Relaxed crystal structures

Ca2CuAsTe (P63/mmc), relaxed in r2SCAN+rVV10:
{"group": "P6_3/mmc", "cell": {"a": 4.244, "c": 15.417}, "sites": [["Ca", "4f", "1/3", "2/3", 0.124], ["Cu", "2b", 0, 0, 0.25], ["As", "2d", "1/3", "2/3", 0.75], ["Te", "2a", 0, 0, 0]]}

Sr2CuAsTe (P63/mmc), relaxed in r2SCAN+rVV10:
{"group": "P6_3/mmc", "cell": {"a": 4.377, "c": 16.496}, "sites": [["Sr", "4f", "1/3", "2/3", 0.1239], ["Cu", "2b", 0, 0, 0.25], ["As", "2d", "1/3", "2/3", 0.75], ["Te", "2a", 0, 0, 0]]}

Sr3CuAsTe2 (P63/mmc), relaxed in r2SCAN+rVV10:
{"group": "P6_3/mmc", "cell": {"a": 4.457, "c": 24.362}, "sites": [["Sr", "2a", 0, 0, 0], ["Sr", "4f", "1/3", "2/3", 0.6655], ["Cu", "2c", "1/3", "2/3", 0.25], ["As", "2b", 0, 0, 0.25], ["Te", "4f", "1/3", "2/3", 0.0828]]}

Sr3CuSbTe2 (P63/mmc), relaxed in r2SCAN+rVV10:
{"group": "P6_3/mmc", "cell": {"a": 4.591, "c": 24.433}, "sites": [["Sr", "2a", 0, 0, 0], ["Sr", "4f", "1/3", "2/3", 0.6609], ["Cu", "2c", "1/3", "2/3", 0.25], ["Sb", "2b", 0, 0, 0.25], ["Te", "4f", "1/3", "2/3", 0.0806]]}

BaSr2CuSbTe2 (P63/mmc), relaxed in r2SCAN+rVV10:
{"group": "P6_3/mmc", "cell": {"a": 4.644, "c": 25.013}, "sites": [["Ba", "2a", 0, 0, 0], ["Sr", "4f", "1/3", "2/3", 0.6637], ["Cu", "2c", "1/3", "2/3", 0.25], ["Sb", "2b", 0, 0, 0.25], ["Te", "4f", "1/3", "2/3", 0.0862]]}

NaSr4CuSb2Te2 (Pmmn), relaxed in r2SCAN+rVV10:
{"group": "Pmmn", "origin": 2, "cell": {"a": 4.723, "b": 16.118, "c": 8.396}, "sites": [["Cu", "2a", 0.25, 0.25, 0.2561], ["Na", "2b", 0.25, 0.75, 0.2465], ["Sb", "2a", 0.25, 0.25, 0.9468], ["Sb", "2b", 0.25, 0.75, 0.5961], ["Sr", "4e", 0.25, 0.116, 0.567], ["Sr", "4e", 0.25, 0.8831, 0.9085], ["Te", "4e", 0.25, -0.0081, 0.2515]]}

Sr4CuSbTe3 (P63/mmc), relaxed in r2SCAN+rVV10:
{"group": "P6_3/mmc", "cell": {"a": 4.614, "c": 32.178}, "sites": [["Sr", "4f", "1/3", "2/3", 0.0609], ["Sr", "4e", 0, 0, 0.1826], ["Cu", "2d", "1/3", "2/3", 0.75], ["Sb", "2c", "1/3", "2/3", 0.25], ["Te", "2a", 0, 0, 0], ["Te", "4f", "1/3", "2/3", 0.6218]]}
